Relaxed structures from a DFT study of dicobalt hexacarbonyl tert-butylacetylene adsorbed on amorphous Al2O3 with 7.2 OH per nm²

They can include metastable forms and reference structures, such as a clean host or a free molecule. Learned potentials proposed many of the starting structures, and made any amorphous part.

A slab (Al72C12Co2H38O128), relaxed in r2SCAN+rVV10 with the first 104 atoms held:
252
Lattice="14.9465 0 0 -0.4733 14.8365 0 0 0 36" pbc="T T F"
H 10.179 3.767 5
H 2.469 11.185 5
H 1.038 0.044 5.199
H 8.275 7.462 5.199
H 3.041 3.541 5.731
H 10.277 10.959 5.731
O 0.355 0.411 5.761
O 10.582 3.503 5.829
O 7.592 7.829 5.761
O 2.872 10.921 5.829
H 12.92 3.476 6.071
H 5.21 10.895 6.071
O 3.419 3.941 6.52
O 10.655 11.36 6.52
H 5.532 0.909 6.611
H 12.769 8.327 6.611
O 12.959 4.206 6.703
H 6.51 6.627 6.696
O 5.249 11.624 6.703
H 13.746 14.045 6.696
O 0.907 3.279 6.923
O 9.609 5.759 6.856
O 8.144 10.697 6.923
O 1.899 13.177 6.856
O 2.869 1.349 7.008
O 5.553 1.782 7.013
O 10.105 8.767 7.008
O 12.79 9.2 7.013
O 9.796 0.95 7.106
Al 0.861 1.464 7.097
Al 9.611 2.621 7.104
O 7.967 3.343 7.13
Al 11.228 4.802 7.081
O 2.086 8.368 7.106
Al 8.097 8.883 7.097
Al 1.901 10.039 7.104
O 0.257 10.761 7.13
Al 3.518 12.22 7.081
O 6.423 5.827 7.281
O 13.659 13.245 7.281
Al 8.091 5.105 7.485
Al 0.382 12.523 7.485
Al 4.02 2.601 7.626
O 11.853 6.381 7.639
Al 11.257 10.019 7.626
O 4.143 13.8 7.639
O 14.057 1.818 7.656
O 6.348 9.236 7.656
Al 2.06 4.405 7.78
Al 10.14 7.227 7.85
Al 9.296 11.824 7.78
Al 2.43 14.646 7.85
Al 14.329 3.701 7.858
Al 6.62 11.12 7.858
O 3.364 5.818 8.201
O 10.601 13.236 8.201
Al 6.812 2.434 8.336
O 10.482 3.667 8.326
Al 14.049 9.853 8.336
O 2.772 11.086 8.326
Al 10.332 0.011 8.432
O 1.192 0.202 8.424
Al 2.622 7.429 8.432
O 8.428 7.62 8.424
O 5.396 3.583 8.509
O 0.506 5.039 8.528
Al 5.085 5.312 8.5
O 12.633 11.001 8.509
O 7.743 12.458 8.528
Al 12.322 12.73 8.5
O 2.82 3.28 8.972
O 10.057 10.698 8.972
Al 12.64 7.015 9.114
Al 4.93 14.433 9.114
O 6.635 0.832 9.174
Al 13.199 1.683 9.16
O 8.344 5.219 9.245
O 13.872 8.251 9.174
Al 5.489 9.102 9.16
O 0.634 12.637 9.245
O 11.574 0.961 9.329
O 3.864 8.38 9.329
O 13.266 3.426 9.36
O 5.556 10.844 9.36
O 3.74 0.205 9.503
O 10.977 7.623 9.503
O 8.234 2.634 9.619
O 0.524 10.053 9.619
Al 7.493 6.851 9.739
O 1.411 7.275 9.674
Al -0.216 14.27 9.739
O 8.648 14.694 9.674
Al 9.451 3.925 9.782
Al 1.741 11.344 9.782
O 5.783 6.028 9.955
O 13.02 13.446 9.955
O 13.334 5.786 10.122
O 5.624 13.205 10.122
Al 0.323 5.853 10.183
Al 7.559 13.271 10.183
O 14.385 0.993 10.252
O 6.675 8.411 10.252
Al 7.978 1.094 10.604
Al 0.268 8.512 10.604
Al 2.663 3.555 10.641
Al 9.895 10.969 10.643
Al 12.511 4.327 10.701
Al 4.802 11.746 10.702
O 10.706 4.464 10.955
O 2.997 11.882 10.953
Al 2.938 0.41 11.086
Al 11.051 0.921 11.083
Al 10.174 7.828 11.088
Al 3.344 8.342 11.084
O 1.125 4.374 11.19
O 8.616 6.932 11.221
O 8.359 11.799 11.19
O 0.91 14.35 11.21
O 4.008 4.335 11.5
O 11.236 11.757 11.499
O 9.551 1.702 11.567
O 2.827 2.099 11.574
O 0.149 6.92 11.621
O 1.843 9.117 11.572
O 10.048 9.515 11.574
O 7.379 14.342 11.622
O 12.362 2.048 11.662
Al 5.189 5.749 11.684
O 4.657 9.467 11.664
Al 12.422 13.167 11.689
O 6.634 1.701 11.758
O 13.875 9.112 11.767
Al 13.951 1.238 11.899
Al 6.248 8.659 11.899
O 3.732 6.923 12.059
O 10.96 14.341 12.066
O 11.378 7.193 12.18
O 3.673 14.606 12.169
O 6.648 4.771 12.318
O 13.885 12.184 12.319
O 12.705 4.53 12.511
O 6.232 7.069 12.538
O 4.995 11.955 12.512
O 13.467 14.483 12.529
Al 7.817 6.29 12.728
Al 0.11 13.703 12.71
Al 5.426 0.787 12.762
Al 6.647 3.114 12.825
Al 10.841 4.869 12.811
Al 12.661 8.205 12.782
Al 13.889 10.527 12.83
Al 3.13 12.291 12.81
Al 0.681 3.843 12.871
Al 7.917 11.27 12.87
O 14.489 2.504 12.968
Al 3.66 3.418 13.041
O 6.785 9.928 12.964
Al 10.914 10.857 13.047
Al 9.485 2.058 13.309
Al 0.346 6.88 13.325
Al 1.782 9.475 13.316
O 1.402 12.58 13.341
Al 7.582 14.303 13.326
O 9.112 5.164 13.351
O 5.063 2.45 13.494
Al 12.558 2.795 13.466
O 10.798 3.177 13.537
O 12.302 9.873 13.495
Al 4.851 10.216 13.461
O 3.092 10.601 13.536
H 8.699 4.27 13.677
H 0.986 11.673 13.659
O 8.067 2.907 13.802
O 2.045 3.113 13.777
O 0.112 5.205 13.804
O 0.371 10.341 13.799
O 9.293 10.557 13.78
O 7.343 12.63 13.807
O 1.318 0.036 13.922
O 9.504 0.338 13.881
O 3.907 5.078 13.9
Al 3.513 6.982 13.928
O 13.631 7.22 13.917
O 1.797 7.748 13.886
O 11.224 12.503 13.905
Al 10.75 14.402 13.94
O 5.918 14.65 13.921
O 8.566 7.458 13.956
Al 13.174 5.438 14.091
Al 5.455 12.861 14.098
O 12.323 1.101 14.18
O 4.601 8.522 14.171
O 11.4 5.76 14.335
O 3.683 13.188 14.336
Al 1.496 1.638 14.643
Al 8.77 9.075 14.646
O 13.112 3.799 14.943
H 3.922 5.032 14.873
Al 9.902 6.554 14.874
O 5.405 11.216 14.941
H 11.279 12.447 14.876
Al 2.166 13.964 14.869
H 12.769 0.956 15.025
H 4.895 8.408 15.084
O 3.017 0.912 15.336
O 10.304 8.346 15.323
H 13.909 3.393 15.35
H 6.206 10.834 15.356
O 6.506 5.012 15.582
H 5.707 1.327 15.719
O 0.246 2.136 15.745
O 3.641 6.689 15.697
O 10.813 14.069 15.688
O 7.59 9.626 15.792
H 3.632 1.201 16.021
H 10.894 8.65 16.012
H 8.516 2.604 16.212
O 9.319 5.889 16.347
H 2.999 7.094 16.279
O 1.543 13.31 16.328
H 10.317 14.627 16.285
C 6.055 4.37 16.412
H 8.241 0.076 16.594
H 9.719 5.07 16.637
H 7.427 9.109 16.582
H 1.702 12.395 16.553
C 5.672 1.665 16.746
H 0.339 1.91 16.672
O 2.492 4.047 17.091
C 8.768 2.663 17.273
C 3.59 3.79 17.277
H 9.84 2.482 17.396
Co 5.283 3.35 17.619
H 8.543 3.674 17.62
C 8.373 0.217 17.67
C 6.52 1.829 17.776
O 4.717 13.09 17.831
H 9.423 0.043 17.92
C 7.973 1.638 18.096
C 4.566 14.194 18.082
H 7.312 14.301 18.198
C 3.034 1.119 18.353
Co 4.817 1.069 18.402
O 1.894 1.181 18.402
C 5.657 4.195 19.146
C 8.277 1.831 19.58
H 9.354 1.769 19.747
H 7.937 2.806 19.931
O 5.905 4.734 20.121
H 7.8 1.06 20.187
C 5.1 1.251 20.155
O 5.264 1.376 21.277

A slab (Al72C12Co2H38O128), relaxed in r2SCAN+rVV10 with the first 104 atoms held:
252
Lattice="14.9465 0 0 -0.4733 14.8365 0 0 0 36" pbc="T T F"
H 10.179 3.767 5
H 2.469 11.185 5
H 1.038 0.044 5.199
H 8.275 7.462 5.199
H 3.041 3.541 5.731
H 10.277 10.959 5.731
O 0.355 0.411 5.761
O 10.582 3.503 5.829
O 7.592 7.829 5.761
O 2.872 10.921 5.829
H 12.92 3.476 6.071
H 5.21 10.895 6.071
O 3.419 3.941 6.52
O 10.655 11.36 6.52
H 5.532 0.909 6.611
H 12.769 8.327 6.611
O 12.959 4.206 6.703
H 6.51 6.627 6.696
O 5.249 11.624 6.703
H 13.746 14.045 6.696
O 0.907 3.279 6.923
O 9.609 5.759 6.856
O 8.144 10.697 6.923
O 1.899 13.177 6.856
O 2.869 1.349 7.008
O 5.553 1.782 7.013
O 10.105 8.767 7.008
O 12.79 9.2 7.013
O 9.796 0.95 7.106
Al 0.861 1.464 7.097
Al 9.611 2.621 7.104
O 7.967 3.343 7.13
Al 11.228 4.802 7.081
O 2.086 8.368 7.106
Al 8.097 8.883 7.097
Al 1.901 10.039 7.104
O 0.257 10.761 7.13
Al 3.518 12.22 7.081
O 6.423 5.827 7.281
O 13.659 13.245 7.281
Al 8.091 5.105 7.485
Al 0.382 12.523 7.485
Al 4.02 2.601 7.626
O 11.853 6.381 7.639
Al 11.257 10.019 7.626
O 4.143 13.8 7.639
O 14.057 1.818 7.656
O 6.348 9.236 7.656
Al 2.06 4.405 7.78
Al 10.14 7.227 7.85
Al 9.296 11.824 7.78
Al 2.43 14.646 7.85
Al 14.329 3.701 7.858
Al 6.62 11.12 7.858
O 3.364 5.818 8.201
O 10.601 13.236 8.201
Al 6.812 2.434 8.336
O 10.482 3.667 8.326
Al 14.049 9.853 8.336
O 2.772 11.086 8.326
Al 10.332 0.011 8.432
O 1.192 0.202 8.424
Al 2.622 7.429 8.432
O 8.428 7.62 8.424
O 5.396 3.583 8.509
O 0.506 5.039 8.528
Al 5.085 5.312 8.5
O 12.633 11.001 8.509
O 7.743 12.458 8.528
Al 12.322 12.73 8.5
O 2.82 3.28 8.972
O 10.057 10.698 8.972
Al 12.64 7.015 9.114
Al 4.93 14.433 9.114
O 6.635 0.832 9.174
Al 13.199 1.683 9.16
O 8.344 5.219 9.245
O 13.872 8.251 9.174
Al 5.489 9.102 9.16
O 0.634 12.637 9.245
O 11.574 0.961 9.329
O 3.864 8.38 9.329
O 13.266 3.426 9.36
O 5.556 10.844 9.36
O 3.74 0.205 9.503
O 10.977 7.623 9.503
O 8.234 2.634 9.619
O 0.524 10.053 9.619
Al 7.493 6.851 9.739
O 1.411 7.275 9.674
Al -0.216 14.27 9.739
O 8.648 14.694 9.674
Al 9.451 3.925 9.782
Al 1.741 11.344 9.782
O 5.783 6.028 9.955
O 13.02 13.446 9.955
O 13.334 5.786 10.122
O 5.624 13.205 10.122
Al 0.323 5.853 10.183
Al 7.559 13.271 10.183
O 14.385 0.993 10.252
O 6.675 8.411 10.252
Al 7.978 1.094 10.604
Al 0.268 8.512 10.604
Al 2.663 3.55 10.644
Al 9.9 10.971 10.643
Al 12.513 4.327 10.699
Al 4.801 11.746 10.7
O 10.708 4.471 10.948
O 2.997 11.885 10.951
Al 2.936 0.408 11.085
Al 11.05 0.92 11.084
Al 10.173 7.827 11.087
Al 3.34 8.344 11.082
O 1.127 4.376 11.192
O 8.613 6.937 11.225
O 8.365 11.798 11.194
O 0.907 14.35 11.212
O 4.003 4.337 11.505
O 11.241 11.756 11.505
O 9.55 1.699 11.571
O 2.82 2.094 11.574
O 0.142 6.92 11.618
O 1.84 9.121 11.571
O 10.055 9.515 11.576
O 7.375 14.341 11.618
O 12.363 2.047 11.66
Al 5.181 5.755 11.692
O 4.654 9.469 11.661
Al 12.425 13.17 11.689
O 6.631 1.702 11.759
O 13.87 9.113 11.769
Al 13.956 1.243 11.897
Al 6.247 8.662 11.896
O 3.726 6.927 12.058
O 10.963 14.339 12.065
O 11.371 7.185 12.184
O 3.668 14.602 12.174
O 6.646 4.775 12.323
O 13.881 12.189 12.328
O 12.708 4.54 12.508
O 6.225 7.075 12.536
O 4.995 11.957 12.509
O 13.469 14.49 12.535
Al 7.808 6.293 12.729
Al 0.111 13.715 12.718
Al 5.419 0.791 12.762
Al 6.651 3.115 12.825
Al 10.847 4.884 12.801
Al 12.657 8.204 12.782
Al 13.888 10.529 12.833
Al 3.131 12.297 12.806
Al 0.685 3.841 12.872
Al 7.922 11.262 12.874
O 14.483 2.515 12.959
O 6.779 9.933 12.957
Al 3.674 3.442 13.057
Al 10.911 10.853 13.05
Al 9.494 2.061 13.317
O 9.117 5.176 13.345
Al 0.342 6.88 13.32
Al 1.782 9.476 13.318
O 1.403 12.59 13.343
Al 7.581 14.3 13.319
O 5.066 2.455 13.502
Al 12.556 2.8 13.455
O 10.801 3.193 13.516
O 12.299 9.87 13.502
Al 4.847 10.217 13.456
O 3.089 10.609 13.531
H 8.708 4.273 13.665
H 0.987 11.679 13.658
O 8.076 2.921 13.795
O 2.057 3.123 13.785
O 0.115 5.205 13.808
O 0.373 10.35 13.796
O 9.293 10.54 13.787
O 7.346 12.627 13.806
O 1.333 0.052 13.929
O 9.498 0.332 13.876
O 3.953 5.104 13.901
Al 3.514 7.001 13.933
O 13.627 7.218 13.916
O 1.788 7.746 13.874
O 11.196 12.502 13.916
Al 10.742 14.4 13.936
O 5.915 14.644 13.909
O 8.538 7.446 13.982
Al 13.173 5.436 14.092
Al 5.457 12.856 14.09
O 12.3 1.108 14.172
O 4.595 8.534 14.173
O 11.401 5.756 14.345
O 3.687 13.18 14.344
Al 1.55 1.643 14.664
Al 8.775 9.062 14.665
O 13.117 3.794 14.942
H 4.139 5.062 14.855
Al 9.879 6.516 14.868
O 5.409 11.214 14.941
H 11.244 12.447 14.887
Al 2.162 13.943 14.868
H 12.608 1.002 15.081
H 4.684 8.488 15.137
H 13.921 3.403 15.344
O 10.3 8.306 15.33
H 6.219 10.83 15.339
O 3.053 0.882 15.36
H 5.869 1.09 15.718
O 6.36 4.906 15.671
O 3.67 6.841 15.708
O 10.824 14.096 15.694
O 0.355 2.194 15.798
O 7.616 9.648 15.815
H 10.942 8.626 15.963
H 3.65 1.174 16.059
H 2.932 6.567 16.25
O 9.765 2.249 16.326
O 9.255 5.779 16.297
O 1.467 13.284 16.288
H 10.316 14.652 16.283
C 6.705 4.12 16.424
H 7.315 9.049 16.501
H 1.619 12.378 16.549
H 0.171 1.649 16.565
C 6.048 1.386 16.741
H 9.826 5.143 16.728
C 8.726 2.436 16.772
O 3.303 3.988 16.818
H 7.979 14.263 16.766
H 5.601 13.271 17.067
C 3.954 3.244 17.397
Co 7.179 2.767 17.5
C 6.563 0.942 17.894
C 8.043 14.275 17.858
C 5.742 13.354 18.148
H 9.231 0.205 18.162
Co 4.956 2.038 18.232
H 8.425 13.306 18.183
H 6.183 12.42 18.503
C 6.667 14.531 18.494
C 3.766 0.8 18.61
H 4.76 13.462 18.608
O 2.969 0.049 18.933
C 7.802 3.468 19.017
C 5.17 2.596 19.906
O 8.228 3.923 19.974
C 6.815 14.657 20.009
H 7.907 0.682 20.268
H 7.287 13.762 20.419
H 5.841 14.779 20.486
O 5.295 2.951 20.984

A slab (Al72C12Co2H38O128), relaxed in r2SCAN+rVV10 with the first 104 atoms held:
252
Lattice="14.9465 0 0 -0.4733 14.8365 0 0 0 36" pbc="T T F"
H 10.179 3.767 5
H 2.469 11.185 5
H 1.038 0.044 5.199
H 8.275 7.462 5.199
H 3.041 3.541 5.731
H 10.277 10.959 5.731
O 0.355 0.411 5.761
O 10.582 3.503 5.829
O 7.592 7.829 5.761
O 2.872 10.921 5.829
H 12.92 3.476 6.071
H 5.21 10.895 6.071
O 3.419 3.941 6.52
O 10.655 11.36 6.52
H 5.532 0.909 6.611
H 12.769 8.327 6.611
O 12.959 4.206 6.703
H 6.51 6.627 6.696
O 5.249 11.624 6.703
H 13.746 14.045 6.696
O 0.907 3.279 6.923
O 9.609 5.759 6.856
O 8.144 10.697 6.923
O 1.899 13.177 6.856
O 2.869 1.349 7.008
O 5.553 1.782 7.013
O 10.105 8.767 7.008
O 12.79 9.2 7.013
O 9.796 0.95 7.106
Al 0.861 1.464 7.097
Al 9.611 2.621 7.104
O 7.967 3.343 7.13
Al 11.228 4.802 7.081
O 2.086 8.368 7.106
Al 8.097 8.883 7.097
Al 1.901 10.039 7.104
O 0.257 10.761 7.13
Al 3.518 12.22 7.081
O 6.423 5.827 7.281
O 13.659 13.245 7.281
Al 8.091 5.105 7.485
Al 0.382 12.523 7.485
Al 4.02 2.601 7.626
O 11.853 6.381 7.639
Al 11.257 10.019 7.626
O 4.143 13.8 7.639
O 14.057 1.818 7.656
O 6.348 9.236 7.656
Al 2.06 4.405 7.78
Al 10.14 7.227 7.85
Al 9.296 11.824 7.78
Al 2.43 14.646 7.85
Al 14.329 3.701 7.858
Al 6.62 11.12 7.858
O 3.364 5.818 8.201
O 10.601 13.236 8.201
Al 6.812 2.434 8.336
O 10.482 3.667 8.326
Al 14.049 9.853 8.336
O 2.772 11.086 8.326
Al 10.332 0.011 8.432
O 1.192 0.202 8.424
Al 2.622 7.429 8.432
O 8.428 7.62 8.424
O 5.396 3.583 8.509
O 0.506 5.039 8.528
Al 5.085 5.312 8.5
O 12.633 11.001 8.509
O 7.743 12.458 8.528
Al 12.322 12.73 8.5
O 2.82 3.28 8.972
O 10.057 10.698 8.972
Al 12.64 7.015 9.114
Al 4.93 14.433 9.114
O 6.635 0.832 9.174
Al 13.199 1.683 9.16
O 8.344 5.219 9.245
O 13.872 8.251 9.174
Al 5.489 9.102 9.16
O 0.634 12.637 9.245
O 11.574 0.961 9.329
O 3.864 8.38 9.329
O 13.266 3.426 9.36
O 5.556 10.844 9.36
O 3.74 0.205 9.503
O 10.977 7.623 9.503
O 8.234 2.634 9.619
O 0.524 10.053 9.619
Al 7.493 6.851 9.739
O 1.411 7.275 9.674
Al -0.216 14.27 9.739
O 8.648 14.694 9.674
Al 9.451 3.925 9.782
Al 1.741 11.344 9.782
O 5.783 6.028 9.955
O 13.02 13.446 9.955
O 13.334 5.786 10.122
O 5.624 13.205 10.122
Al 0.323 5.853 10.183
Al 7.559 13.271 10.183
O 14.385 0.993 10.252
O 6.675 8.411 10.252
Al 7.978 1.094 10.604
Al 0.268 8.512 10.604
Al 2.664 3.557 10.641
Al 9.897 10.97 10.643
Al 12.512 4.327 10.699
Al 4.803 11.746 10.701
O 10.708 4.467 10.951
O 2.998 11.881 10.952
Al 2.94 0.412 11.089
Al 11.047 0.918 11.084
Al 10.173 7.828 11.087
Al 3.341 8.34 11.082
O 1.128 4.374 11.194
O 8.614 6.935 11.225
O 8.36 11.793 11.191
O 0.909 14.355 11.213
O 4.01 4.334 11.497
O 11.237 11.755 11.505
O 9.549 1.702 11.571
O 2.827 2.103 11.579
O 0.146 6.92 11.62
O 1.841 9.119 11.568
O 10.051 9.515 11.576
O 7.384 14.339 11.619
O 12.36 2.043 11.663
Al 5.188 5.747 11.683
O 4.653 9.463 11.664
Al 12.42 13.169 11.688
O 6.634 1.696 11.766
O 13.874 9.113 11.769
Al 13.953 1.24 11.897
Al 6.243 8.654 11.898
O 3.726 6.919 12.056
O 10.958 14.337 12.065
O 11.375 7.193 12.181
O 3.669 14.612 12.179
O 6.652 4.766 12.307
O 13.879 12.188 12.325
O 12.707 4.532 12.507
O 6.228 7.065 12.536
O 4.995 11.949 12.512
O 13.464 14.486 12.529
Al 7.812 6.285 12.728
Al 0.107 13.71 12.714
Al 5.424 0.786 12.783
Al 6.65 3.112 12.825
Al 10.844 4.871 12.804
Al 12.661 8.205 12.782
Al 13.884 10.529 12.832
Al 3.131 12.285 12.808
Al 0.686 3.836 12.874
Al 7.917 11.259 12.87
O 14.483 2.51 12.961
Al 3.663 3.416 13.036
O 6.78 9.921 12.963
Al 10.906 10.851 13.051
Al 9.488 2.057 13.317
O 9.117 5.168 13.347
Al 0.346 6.878 13.323
Al 1.775 9.477 13.311
O 1.402 12.582 13.334
Al 7.579 14.293 13.322
O 5.065 2.456 13.506
Al 12.556 2.794 13.459
O 10.799 3.184 13.53
O 12.299 9.871 13.499
Al 4.85 10.211 13.463
O 3.091 10.595 13.534
H 8.705 4.264 13.668
H 0.982 11.675 13.654
O 8.075 2.923 13.802
O 2.051 3.106 13.791
O 0.116 5.202 13.804
O 0.369 10.348 13.797
O 9.288 10.54 13.785
O 7.346 12.619 13.805
O 1.313 0.038 13.935
O 9.496 0.333 13.88
O 3.909 5.077 13.896
Al 3.504 6.977 13.923
O 13.632 7.218 13.916
O 1.791 7.753 13.878
O 11.193 12.5 13.917
Al 10.738 14.398 13.938
O 5.919 14.633 13.909
O 8.55 7.445 13.974
Al 13.177 5.435 14.086
Al 5.454 12.857 14.098
O 12.303 1.103 14.174
O 4.6 8.514 14.173
O 11.408 5.759 14.331
O 3.678 13.17 14.34
Al 1.53 1.63 14.666
Al 8.76 9.064 14.659
O 13.116 3.795 14.941
H 3.948 5.017 14.867
Al 9.901 6.539 14.86
O 5.406 11.21 14.943
H 11.238 12.446 14.888
Al 2.152 13.929 14.866
H 12.607 0.994 15.084
H 4.947 8.385 15.065
H 13.917 3.404 15.348
O 10.295 8.327 15.331
O 3.024 0.863 15.363
O 6.471 5.216 15.374
H 6.209 10.824 15.352
O 3.581 6.675 15.688
O 10.823 14.098 15.695
O 0.342 2.193 15.803
O 7.577 9.614 15.801
H 3.671 1.133 16.017
H 10.911 8.641 15.991
C 6.684 4.428 16.175
O 9.356 5.801 16.323
H 3.004 7.183 16.259
O 1.453 13.255 16.28
H 10.306 14.644 16.286
H 1.614 12.345 16.523
O 5.655 0.794 16.648
H 0.149 1.644 16.565
H 9.92 5.089 16.629
H 7.37 9.057 16.554
O 9.723 2.333 16.726
C 6.196 1.773 16.906
C 8.677 2.688 17.024
H 3.817 3.384 17.023
Co 7.022 3.209 17.432
H 4.343 5.777 17.754
O 7.019 7.288 17.902
C 3.542 3.145 18.055
H 3.72 2.083 18.238
H 2.474 3.336 18.17
C 7.196 6.288 18.428
C 4.027 5.488 18.758
H 2.949 5.657 18.828
C 5.808 3.737 18.893
C 4.337 4.019 19.039
C 6.778 2.917 19.333
O 10.349 4.387 19.33
C 9.216 4.535 19.33
Co 7.444 4.741 19.282
H 4.522 6.133 19.486
H 6.947 2.077 19.988
C 3.923 3.662 20.474
H 2.859 3.864 20.613
H 4.105 2.607 20.685
C 7.13 5.232 20.93
H 4.477 4.259 21.2
O 6.926 5.551 22.01

A slab (Al72C12Co2H38O128), relaxed in r2SCAN+rVV10 with the first 104 atoms held:
252
Lattice="14.9465 0 0 -0.4733 14.8365 0 0 0 36" pbc="T T F"
H 10.179 3.767 5
H 2.469 11.185 5
H 1.038 0.044 5.199
H 8.275 7.462 5.199
H 3.041 3.541 5.731
H 10.277 10.959 5.731
O 0.355 0.411 5.761
O 10.582 3.503 5.829
O 7.592 7.829 5.761
O 2.872 10.921 5.829
H 12.92 3.476 6.071
H 5.21 10.895 6.071
O 3.419 3.941 6.52
O 10.655 11.36 6.52
H 5.532 0.909 6.611
H 12.769 8.327 6.611
O 12.959 4.206 6.703
H 6.51 6.627 6.696
O 5.249 11.624 6.703
H 13.746 14.045 6.696
O 0.907 3.279 6.923
O 9.609 5.759 6.856
O 8.144 10.697 6.923
O 1.899 13.177 6.856
O 2.869 1.349 7.008
O 5.553 1.782 7.013
O 10.105 8.767 7.008
O 12.79 9.2 7.013
O 9.796 0.95 7.106
Al 0.861 1.464 7.097
Al 9.611 2.621 7.104
O 7.967 3.343 7.13
Al 11.228 4.802 7.081
O 2.086 8.368 7.106
Al 8.097 8.883 7.097
Al 1.901 10.039 7.104
O 0.257 10.761 7.13
Al 3.518 12.22 7.081
O 6.423 5.827 7.281
O 13.659 13.245 7.281
Al 8.091 5.105 7.485
Al 0.382 12.523 7.485
Al 4.02 2.601 7.626
O 11.853 6.381 7.639
Al 11.257 10.019 7.626
O 4.143 13.8 7.639
O 14.057 1.818 7.656
O 6.348 9.236 7.656
Al 2.06 4.405 7.78
Al 10.14 7.227 7.85
Al 9.296 11.824 7.78
Al 2.43 14.646 7.85
Al 14.329 3.701 7.858
Al 6.62 11.12 7.858
O 3.364 5.818 8.201
O 10.601 13.236 8.201
Al 6.812 2.434 8.336
O 10.482 3.667 8.326
Al 14.049 9.853 8.336
O 2.772 11.086 8.326
Al 10.332 0.011 8.432
O 1.192 0.202 8.424
Al 2.622 7.429 8.432
O 8.428 7.62 8.424
O 5.396 3.583 8.509
O 0.506 5.039 8.528
Al 5.085 5.312 8.5
O 12.633 11.001 8.509
O 7.743 12.458 8.528
Al 12.322 12.73 8.5
O 2.82 3.28 8.972
O 10.057 10.698 8.972
Al 12.64 7.015 9.114
Al 4.93 14.433 9.114
O 6.635 0.832 9.174
Al 13.199 1.683 9.16
O 8.344 5.219 9.245
O 13.872 8.251 9.174
Al 5.489 9.102 9.16
O 0.634 12.637 9.245
O 11.574 0.961 9.329
O 3.864 8.38 9.329
O 13.266 3.426 9.36
O 5.556 10.844 9.36
O 3.74 0.205 9.503
O 10.977 7.623 9.503
O 8.234 2.634 9.619
O 0.524 10.053 9.619
Al 7.493 6.851 9.739
O 1.411 7.275 9.674
Al -0.216 14.27 9.739
O 8.648 14.694 9.674
Al 9.451 3.925 9.782
Al 1.741 11.344 9.782
O 5.783 6.028 9.955
O 13.02 13.446 9.955
O 13.334 5.786 10.122
O 5.624 13.205 10.122
Al 0.323 5.853 10.183
Al 7.559 13.271 10.183
O 14.385 0.993 10.252
O 6.675 8.411 10.252
Al 7.978 1.094 10.604
Al 0.268 8.512 10.604
Al 2.662 3.549 10.643
Al 9.891 10.972 10.643
Al 12.511 4.327 10.7
Al 4.809 11.747 10.714
O 10.706 4.466 10.954
O 3.002 11.887 10.951
Al 2.936 0.405 11.087
Al 11.049 0.923 11.08
Al 10.176 7.83 11.087
Al 3.341 8.337 11.081
O 1.127 4.373 11.193
O 8.618 6.933 11.215
O 8.356 11.8 11.194
O 0.905 14.352 11.211
O 4.005 4.332 11.502
O 11.235 11.762 11.498
O 9.55 1.706 11.563
O 2.824 2.094 11.578
O 0.144 6.919 11.62
O 1.841 9.116 11.567
O 10.058 9.518 11.576
O 7.388 14.338 11.62
O 12.361 2.051 11.658
Al 5.185 5.746 11.687
O 4.657 9.462 11.659
Al 12.422 13.169 11.688
O 6.63 1.693 11.762
O 13.874 9.113 11.769
Al 13.952 1.242 11.897
Al 6.25 8.656 11.897
O 3.723 6.915 12.058
O 10.96 14.343 12.063
O 11.374 7.191 12.184
O 3.654 14.587 12.184
O 6.644 4.764 12.332
O 13.885 12.19 12.321
O 12.701 4.536 12.513
O 6.23 7.064 12.53
O 5.005 11.96 12.531
O 13.465 14.488 12.534
Al 7.817 6.29 12.715
Al 0.109 13.711 12.713
Al 5.417 0.772 12.771
Al 6.643 3.102 12.835
Al 10.841 4.873 12.809
Al 12.657 8.21 12.783
Al 13.889 10.531 12.83
Al 3.154 12.318 12.81
Al 0.683 3.844 12.873
Al 7.905 11.277 12.877
O 14.484 2.513 12.963
Al 3.669 3.424 13.045
O 6.795 9.918 12.958
Al 10.909 10.856 13.042
Al 9.479 2.063 13.301
O 9.111 5.167 13.338
Al 0.339 6.884 13.324
Al 1.778 9.482 13.309
O 1.41 12.596 13.344
Al 7.565 14.291 13.323
Al 4.837 10.215 13.439
O 5.057 2.441 13.499
Al 12.557 2.801 13.459
O 10.796 3.179 13.533
O 12.301 9.878 13.495
O 3.084 10.61 13.52
H 8.701 4.275 13.675
H 0.999 11.687 13.654
O 8.067 2.91 13.814
O 2.052 3.12 13.789
O 0.11 5.207 13.806
O 0.37 10.35 13.797
O 9.29 10.564 13.777
O 7.348 12.625 13.843
O 1.32 0.048 13.928
O 9.496 0.337 13.875
O 3.958 5.077 13.908
Al 3.501 6.978 13.927
O 13.624 7.221 13.918
O 8.559 7.465 13.937
O 1.787 7.755 13.879
O 11.216 12.507 13.904
Al 10.747 14.399 13.931
O 5.914 14.647 13.907
Al 13.168 5.441 14.094
O 12.314 1.108 14.172
O 4.585 8.51 14.156
Al 5.458 12.856 14.223
O 11.393 5.757 14.345
O 3.676 13.173 14.367
Al 8.768 9.079 14.632
Al 1.527 1.639 14.656
O 13.112 3.799 14.943
H 3.991 5.03 14.88
Al 9.888 6.558 14.856
O 5.393 11.135 14.929
H 11.294 12.442 14.872
Al 2.146 13.933 14.873
H 12.751 0.952 15.018
H 4.869 8.427 15.075
O 10.311 8.348 15.293
H 6.192 10.746 15.342
O 3.023 0.878 15.37
H 13.911 3.407 15.353
O 3.589 6.674 15.691
O 10.832 14.086 15.683
O 0.319 2.176 15.786
O 7.605 9.619 15.804
H 9.066 0.909 16.008
H 3.655 1.18 16.023
H 10.913 8.668 15.964
H 6.05 1.623 16.138
O 9.195 5.908 16.284
H 2.986 7.134 16.273
O 1.446 13.291 16.301
O 5.793 13.355 16.347
H 10.418 14.696 16.295
H 7.693 3.591 16.509
H 1.533 12.366 16.522
H 0.198 1.673 16.593
H 7.439 9.061 16.566
H 9.66 5.206 16.737
C 8.842 0.874 17.064
H 4.906 2.552 17.13
C 6.57 13.693 17.132
C 5.698 1.796 17.158
C 7.298 3.678 17.522
H 6.462 4.381 17.502
H 5.282 0.868 17.56
O 10.964 3.762 17.852
O 9.659 12.033 17.87
C 7.985 1.37 17.971
C 8.954 12.919 17.995
C 6.828 2.32 18.062
C 10.497 2.777 18.2
H 8.069 4.108 18.163
Co 7.776 14.261 18.213
Co 9.801 1.256 18.707
C 11.304 0.288 18.767
O 11.794 14.521 18.86
C 6.312 2.471 19.49
H 5.455 3.147 19.504
C 7.098 14.012 19.848
H 5.994 1.512 19.902
H 7.079 2.891 20.141
C 9.448 1.542 20.434
O 6.653 13.862 20.888
O 9.221 1.724 21.537
